Relaxed structures: I4/mmm K2HgO2(001) on I4/mmm Rb2HgO2(101)

6 cells of K2HgO2(001) on 3 of Rb2HgO2(101), with [100] along [1-1-1]; the film is strained by +3.8% and −1.8% in the plane and −0.1% along its normal. The learned potential PET-MAD placed the film on the substrate, for up to three pairs of terminations. DFT then relaxed up to 6 Å on each side of the interface, with the rest of the substrate held and the rest of the film rigid, and the same atoms of each slab alone.

The interface (33 Hg, 36 K, 66 O and 30 Rb atoms), relaxed in r2SCAN+rVV10:
165
Lattice="2.0436 7.4183 0 -12.2615 0 0 0 0 53.76" pbc="T T F"
Rb -8.18 0.159 7.365
Rb -4.092 0.159 7.365
Rb -0.005 0.159 7.365
O -8.172 2.613 8.294
O -4.085 2.613 8.294
O 0.002 2.613 8.294
Hg -8.175 4.538 8.573
Hg -4.087 4.538 8.573
Hg 0 4.538 8.573
O -8.181 6.493 8.93
O -4.094 6.493 8.93
O -0.007 6.493 8.93
Rb -10.219 1.712 9.989
Rb -6.132 1.712 9.989
Rb -2.045 1.712 9.989
Rb -10.219 6.256 11.211
Rb -6.132 6.256 11.211
Rb -2.045 6.256 11.211
O -8.177 1.475 12.063
O -4.09 1.475 12.063
O -0.003 1.475 12.063
Hg -8.174 3.378 12.558
Hg -4.087 3.378 12.558
Hg 0 3.378 12.558
O -8.174 5.285 13.105
O -4.087 5.285 13.105
O 0 5.285 13.105
Rb -10.218 0.521 13.866
Rb -6.131 0.521 13.866
Rb -2.044 0.521 13.866
Rb -10.218 5.109 15.18
Rb -6.131 5.109 15.18
Rb -2.044 5.109 15.18
O -8.174 0.345 15.941
O -4.087 0.345 15.941
O 0 0.345 15.941
Hg -8.174 2.252 16.487
Hg -4.087 2.252 16.487
Hg 0 2.252 16.487
O -8.174 4.159 17.034
O -4.087 4.159 17.034
O 0 4.159 17.034
Rb -8.174 6.813 17.794
Rb -4.087 6.813 17.794
Rb 0 6.813 17.794
Rb -10.218 3.983 19.109
Rb -6.131 3.983 19.109
Rb -2.044 3.983 19.109
O -10.218 6.637 19.87
O -6.131 6.637 19.87
O -2.044 6.637 19.87
Hg -8.174 1.126 20.416
Hg -4.087 1.126 20.416
Hg 0 1.126 20.416
O -8.153 3.023 20.93
O -4.086 3.016 20.943
O 0.009 3.018 20.943
Rb -4.122 5.649 21.74
Rb -8.164 5.71 21.742
Rb -0.025 5.678 21.74
Rb -6.122 2.784 23.034
Rb -10.165 2.909 22.979
Rb -2.034 2.726 23.068
O -2.171 5.351 23.842
O -10.25 5.675 23.857
O -6.162 5.482 23.961
Hg -2.155 7.274 24.293
Hg -12.155 0.171 24.352
Hg -6.143 7.412 24.409
O -4.102 1.743 24.772
O -8.144 1.906 24.821
O 0.228 2.065 24.811
Rb -8.285 4.48 25.442
Rb -0.02 4.673 25.493
Rb -4.183 4.294 25.564
K -10.653 2.479 27.333
K -6.988 1.622 27.392
K -3.336 0.742 27.468
K -9.843 6.78 27.8
O -8.515 4.198 28.044
K -6.078 5.523 27.959
O 0.084 5.564 28.045
O -3.59 6.62 28.032
O -4.711 3.114 28.096
K -2.181 4.185 28.094
O -9.382 0.379 28.171
O -0.876 1.794 28.195
Hg -8.487 4.182 30.016
Hg 0.124 5.528 30.021
Hg -3.606 6.701 30.008
Hg -9.41 0.484 30.133
Hg -4.719 3.02 30.067
Hg -0.892 1.754 30.154
O -4.673 2.98 32.031
O -8.414 4.214 31.984
O 0.111 5.465 31.988
O -3.646 6.716 31.979
O -9.438 0.538 32.095
O -0.919 1.743 32.117
K -3.305 0.518 32.426
K -7.051 1.755 32.426
K -10.798 2.991 32.426
K -2.283 4.228 32.426
K -6.029 5.464 32.426
K -9.776 6.7 32.426
K -9.435 0.518 34.665
K -0.92 1.754 34.665
K -4.667 2.991 34.665
K -8.414 4.227 34.665
K 0.101 5.464 34.665
K -3.645 6.7 34.665
O -3.304 0.518 35.052
O -7.05 1.754 35.052
O -10.797 2.991 35.052
O -2.282 4.227 35.052
O -6.029 5.464 35.052
O -9.775 6.7 35.052
Hg -3.305 0.518 37.039
Hg -7.051 1.754 37.039
Hg -10.798 2.991 37.039
Hg -2.283 4.227 37.039
Hg -6.03 5.463 37.039
Hg -9.776 6.7 37.039
O -3.304 0.519 39.026
O -7.051 1.755 39.026
O -10.797 2.991 39.026
O -2.282 4.228 39.026
O -6.029 5.464 39.026
O -9.775 6.7 39.026
K -9.435 0.518 39.413
K -0.92 1.755 39.413
K -4.667 2.991 39.413
K -8.414 4.228 39.413
K 0.101 5.464 39.413
K -3.645 6.7 39.413
K -3.305 0.518 41.652
K -7.051 1.754 41.652
K -10.798 2.991 41.652
K -2.283 4.227 41.652
K -6.029 5.464 41.652
K -9.776 6.7 41.652
O -9.438 0.518 42.027
O -0.923 1.754 42.027
O -4.67 2.991 42.027
O -8.416 4.227 42.027
O 0.099 5.463 42.027
O -3.648 6.7 42.027
Hg -9.43 0.521 43.998
Hg -0.915 1.758 43.998
Hg -4.662 2.994 43.998
Hg -8.408 4.231 43.998
Hg 0.107 5.467 43.998
Hg -3.64 6.703 43.998
O -9.426 0.521 45.972
O -0.911 1.758 45.972
O -4.658 2.994 45.972
O -8.404 4.231 45.972
O 0.111 5.467 45.972
O -3.636 6.704 45.972
K -3.297 0.521 46.386
K -7.044 1.758 46.386
K -10.791 2.994 46.386
K -2.276 4.23 46.386
K -6.022 5.467 46.386
K -9.769 6.703 46.386

The strained slab of I4/mmm K2HgO2(001) alone (18 Hg, 36 K and 36 O atoms), relaxed in r2SCAN+rVV10:
90
Lattice="2.0436 7.4183 0 -12.2615 0 0 0 0 32" pbc="T T F"
K -3.298 0.524 6.684
K -7.045 1.761 6.684
K -10.791 2.998 6.684
K -2.276 4.233 6.684
K -6.022 5.47 6.684
K -9.768 6.706 6.683
O -9.428 0.527 7.063
O -0.913 1.763 7.063
O -4.66 2.999 7.063
O -8.406 4.237 7.063
O 0.109 5.472 7.062
O -3.638 6.708 7.063
Hg -9.432 0.521 9.032
Hg -0.918 1.757 9.032
Hg -4.664 2.993 9.032
Hg -8.411 4.23 9.032
Hg 0.104 5.466 9.032
Hg -3.642 6.702 9.032
O -9.437 0.514 11
O -0.922 1.75 11
O -4.669 2.987 11
O -8.415 4.223 11
O 0.1 5.459 11
O -3.647 6.696 11
K -3.306 0.514 11.387
K -7.053 1.751 11.387
K -10.799 2.987 11.387
K -2.284 4.223 11.387
K -6.031 5.46 11.387
K -9.777 6.696 11.387
K -9.437 0.514 13.626
K -0.922 1.75 13.626
K -4.669 2.987 13.626
K -8.415 4.223 13.626
K 0.1 5.46 13.626
K -3.647 6.696 13.626
O -3.305 0.514 14.013
O -7.052 1.75 14.013
O -10.799 2.987 14.013
O -2.284 4.223 14.013
O -6.03 5.46 14.013
O -9.777 6.696 14.013
Hg -3.306 0.514 16
Hg -7.053 1.75 16
Hg -10.799 2.987 16
Hg -2.284 4.223 16
Hg -6.031 5.459 16
Hg -9.778 6.696 16
O -3.306 0.515 17.987
O -7.052 1.751 17.987
O -10.799 2.987 17.987
O -2.284 4.224 17.987
O -6.03 5.46 17.987
O -9.777 6.697 17.987
K -9.437 0.514 18.374
K -0.922 1.751 18.374
K -4.668 2.987 18.374
K -8.415 4.223 18.374
K 0.1 5.46 18.374
K -3.647 6.696 18.374
K -3.306 0.514 20.613
K -7.053 1.75 20.613
K -10.799 2.987 20.613
K -2.284 4.223 20.613
K -6.031 5.46 20.613
K -9.778 6.696 20.613
O -9.44 0.514 20.988
O -0.925 1.75 20.988
O -4.671 2.987 20.988
O -8.418 4.223 20.988
O 0.097 5.459 20.988
O -3.65 6.696 20.988
Hg -9.432 0.517 22.959
Hg -0.917 1.754 22.959
Hg -4.663 2.99 22.959
Hg -8.41 4.226 22.959
Hg 0.105 5.463 22.959
Hg -3.641 6.699 22.959
O -9.427 0.517 24.933
O -0.912 1.754 24.933
O -4.659 2.99 24.933
O -8.406 4.227 24.933
O 0.109 5.463 24.933
O -3.637 6.699 24.933
K -3.299 0.517 25.346
K -7.046 1.754 25.346
K -10.792 2.99 25.346
K -2.277 4.226 25.346
K -6.024 5.463 25.346
K -9.77 6.699 25.346
